Relaxed point defects in SiO2 (Cm)

Each is one defect in a periodic cell, named by the atoms that it adds and removes. Nearby atoms may have rearranged, and its site needn't be the most stable one. Unless it was free, the lattice is the bulk crystal's, which may come from another functional.

As in place of one Si atom (AsO48Si23, charge +1), loosely relaxed in r2SCAN:
72
Lattice="-10.4366 0 0.0175 -2.833 7.5412 -8.5922 -2.833 -7.5412 -8.5922" pbc="T T T"
O -9.214 0.005 -17.082
Si -5.517 -1.614 -14.025
As -5.51 1.524 -13.99
Si -8.636 -1.554 -13.865
O -4.939 -0.05 -13.848
Si -8.678 1.515 -13.835
O -9.089 -0.016 -13.64
O -7.044 -1.62 -13.546
O -7.067 1.693 -13.371
O -4.585 -2.517 -13.117
O -4.445 2.43 -13.085
O -9.432 -2.482 -12.85
O -9.492 2.447 -12.846
Si -9.691 -3.869 -12.059
Si -9.709 3.856 -12.07
Si -4.492 -3.737 -12.05
Si -4.476 3.736 -12.033
O -11.071 -3.718 -11.26
O -11.079 3.733 -11.256
O -5.886 3.738 -11.305
O -5.865 -3.827 -11.239
O -8.474 -4.168 -11.057
O -13.691 -3.421 -11.066
O -8.47 4.135 -11.093
O -13.691 3.457 -11.037
Si -12.32 -3.649 -10.269
Si -7.122 3.859 -10.273
Si -7.123 -3.87 -10.247
Si -12.31 3.696 -10.24
O -12.394 -5.064 -9.465
O -7.216 -2.451 -9.491
O -7.214 2.471 -9.469
O -12.386 5.124 -9.483
O -6.88 5.089 -9.264
O -6.927 -5.058 -9.168
O -12.163 -2.446 -9.218
O -12.154 2.497 -9.186
O -4.415 -5.806 -8.859
O -9.66 -1.753 -8.83
O -7.693 0.01 -8.76
O -9.657 1.788 -8.799
O -4.401 5.835 -8.843
Si -2.852 -5.988 -8.554
Si -8.089 -1.532 -8.509
O -11.599 0.019 -8.506
Si -8.086 1.548 -8.485
Si -2.833 6.002 -8.503
Si -5.938 6 -8.351
Si -5.943 -5.996 -8.341
Si -11.185 -1.53 -8.339
Si -11.184 1.565 -8.309
O -2.571 -5.46 -6.983
O -7.786 -1.946 -6.978
O -7.768 1.942 -6.954
O -2.547 5.543 -6.979
O -5.964 -5.573 -6.773
O -11.326 -1.974 -6.791
O -11.332 1.978 -6.755
O -6.064 5.551 -6.802
Si -7.921 -1.549 -5.421
Si -7.912 1.528 -5.4
Si -11.017 -1.549 -5.267
O -7.484 -0.014 -5.204
Si -11.017 1.529 -5.237
O -11.43 -0.015 -5.015
O -9.452 -1.77 -4.933
O -9.445 1.729 -4.921
O -6.959 -2.497 -4.554
O -6.953 2.462 -4.521
O -1.464 -2.477 -4.307
O -1.441 2.419 -4.238
O -10.009 0.019 -0.024

As in place of one Si atom (AsO48Si23, charge -1), loosely relaxed in r2SCAN:
72
Lattice="-10.4366 0 0.0175 -2.833 7.5412 -8.5922 -2.833 -7.5412 -8.5922" pbc="T T T"
O -7.551 1.039 -14.378
Si -9.075 1.3 -14.017
Si -8.911 -1.562 -13.864
Si -5.79 -1.344 -13.85
As -5.822 1.819 -13.706
O -9.643 -0.153 -13.528
O -5.271 0.127 -13.458
O -7.341 -1.662 -13.443
O -14.514 2.435 -13.062
O -9.759 -2.644 -13.016
O -4.845 -2.389 -13.045
O -9.496 2.386 -12.868
Si -9.72 -3.929 -12.054
Si -4.443 -3.6 -12.084
Si -4.109 3.681 -12.091
Si -9.452 3.802 -12.083
O -7.974 3.98 -11.46
O -8.333 -3.949 -11.254
O -13.542 -3.235 -11.237
O -13.167 3.758 -11.223
O -10.991 -3.937 -11.062
O -5.67 -3.911 -11.095
O -5.366 3.646 -11.046
O -10.554 3.951 -10.902
Si -6.813 3.757 -10.361
Si -7.055 -3.888 -10.29
Si -12.352 -3.657 -10.23
Si -11.996 3.918 -10.152
O -7.122 -2.5 -9.456
O -7.099 2.386 -9.534
O -12.768 -4.959 -9.391
O -7.115 -5.175 -9.332
O -6.87 4.999 -9.325
O -12.267 5.251 -9.251
O -12.101 -2.43 -9.205
O -11.974 2.621 -9.179
O -9.588 -1.766 -8.834
O -4.405 5.635 -8.798
O -13.204 -7.397 -8.707
O -7.598 -0.04 -8.692
O -11.497 0.064 -8.726
O -9.51 1.79 -8.673
Si -8.016 -1.587 -8.491
Si -7.928 1.528 -8.467
O -4.68 -5.541 -8.427
Si -11.118 -1.471 -8.384
Si -11.082 1.58 -8.351
Si -5.946 5.948 -8.407
Si -2.907 6.111 -8.401
Si -6.221 -6.031 -8.293
Si -3.09 -5.862 -8.289
O -7.747 -2.047 -6.968
O -7.512 1.939 -6.953
O -6.921 -5.784 -6.847
O -2.478 -5.512 -6.84
O -11.273 -1.718 -6.795
O -11.36 1.832 -6.783
O -6.217 5.622 -6.849
O -2.702 5.854 -6.824
Si -7.873 -1.626 -5.415
Si -7.81 1.478 -5.426
O -7.438 -0.08 -5.263
Si -10.976 -1.49 -5.219
Si -10.959 1.561 -5.245
O -9.363 1.756 -5.073
O -9.406 -1.781 -4.931
O -11.337 0.045 -4.841
O -6.886 -2.538 -4.546
O -6.901 2.288 -4.391
O -1.428 -2.442 -4.312
O -11.758 2.588 -4.318
O -3.478 -0.053 -0.116

As in place of one Si atom (AsO48Si23, atomic moments summing to 0.8 μB), relaxed in r2SCAN:
72
Lattice="-10.4366 0 0.0175 -2.833 7.5412 -8.5922 -2.833 -7.5412 -8.5922" pbc="T T T"
Si -5.444 -1.601 -14.076
As -5.652 1.397 -14.106
Si -8.588 -1.54 -13.882
O -4.787 -0.136 -13.744
Si -8.679 1.519 -13.712
O -6.994 -1.611 -13.631
O -9.08 -0.036 -13.565
O -4.609 -2.683 -13.256
O -7.172 1.823 -13.129
O -4.602 2.339 -13.116
O -9.313 -2.552 -12.886
O -9.666 2.396 -12.808
Si -9.633 -3.889 -12.05
Si -4.483 -3.777 -12.085
Si -4.503 3.605 -12.098
Si -9.736 3.833 -12.072
O -11.016 -3.638 -11.283
O -5.824 -3.817 -11.212
O -13.652 -3.369 -11.173
O -11.073 3.798 -11.202
O -5.829 3.788 -11.223
O -13.676 3.33 -11.123
O -8.452 4.114 -11.149
O -8.433 -4.215 -11.027
Si -12.307 -3.628 -10.338
Si -12.363 3.69 -10.268
Si -7.118 3.905 -10.278
Si -7.086 -3.846 -10.224
O -12.401 -5.073 -9.623
O -7.232 -2.383 -9.555
O -12.51 5.136 -9.572
O -7.24 2.55 -9.41
O -12.169 -2.44 -9.258
O -6.947 5.172 -9.284
O -6.862 -4.945 -9.065
O -12.166 2.546 -9.145
O -9.67 -1.706 -8.861
O -4.365 -5.722 -8.754
O -7.704 0.058 -8.764
O -4.452 5.883 -8.848
O -9.677 1.816 -8.737
O -11.628 0.038 -8.553
Si -2.873 6.055 -8.557
O -6.38 -7.45 -8.501
Si -13.207 -5.927 -8.533
Si -8.098 -1.49 -8.543
Si -8.099 1.593 -8.456
Si -11.203 -1.512 -8.376
Si -5.984 6.07 -8.365
Si -5.892 -5.93 -8.252
Si -11.216 1.579 -8.29
O -12.696 -5.393 -7.067
O -2.518 5.593 -7.053
O -7.781 -1.932 -7.022
O -7.766 1.939 -6.914
O -11.338 -1.952 -6.831
O -6.113 5.611 -6.817
O -5.951 -5.589 -6.674
O -11.38 1.908 -6.714
Si -7.925 -1.588 -5.45
Si -7.922 1.497 -5.369
Si -11.028 -1.623 -5.283
O -7.502 -0.052 -5.198
Si -11.036 1.455 -5.199
O -9.454 -1.83 -4.981
O -11.428 -0.091 -4.977
O -9.461 1.689 -4.907
O -6.965 -2.542 -4.592
O -6.959 2.401 -4.463
O -1.453 -2.583 -4.355
O -1.449 2.314 -4.164
O -10.029 0.051 -0.137
